Relaxed surfaces of Ca3Co8Ge8KNa (I4mm)

Miller indices refer to the conventional cell with roughly a = 3.9 Å, c = 48.0 Å. A slab's termination, or an adsorbate's site, needn't be the most stable one. Unless it was free, the lattice is the bulk crystal's, which may come from another functional.

A (001) slab (6 Ca, 16 Co, 16 Ge, 2 K and 2 Na atoms), relaxed in r2SCAN+rVV10 with the first 32 atoms held:
42
Lattice="3.9344 0 0 0 3.9344 0 0 0 59.4339" pbc="T T F"
Ca 0 0 13.298
Ge 1.967 1.967 14.636
Co 1.967 0 15.846
Co 0 1.967 15.846
Ge 0 0 17.063
Ca 1.967 1.967 18.404
Ge 0 0 19.745
Co 1.967 0 20.961
Co 0 1.967 20.961
Ge 1.967 1.967 22.168
Ca 0 0 23.509
Ge 1.967 1.967 24.868
Co 1.967 0 26.064
Co 0 1.967 26.064
Ge 0 0 27.309
Na 1.967 1.967 28.345
K 0 0 31.089
Ge 1.967 1.967 32.847
Co 1.967 0 34.064
Co 0 1.967 34.064
Ge 0 0 35.249
Ca 1.967 1.967 36.607
Ge 0 0 37.945
Co 1.967 0 39.155
Co 0 1.967 39.155
Ge 1.967 1.967 40.372
Ca 0 0 41.713
Ge 1.967 1.967 43.054
Co 1.967 0 44.27
Co 0 1.967 44.27
Ge 0 0 45.477
Ca 1.967 1.967 46.818
K 1.967 1.967 7.758
Ge 0 0 9.539
Co 1.967 0 10.754
Co 0 1.967 10.754
Ge 1.967 1.967 11.941
Ge 0 0 48.173
Co 1.967 0 49.37
Co 0 1.967 49.37
Ge 1.967 1.967 50.597
Na 0 0 51.714
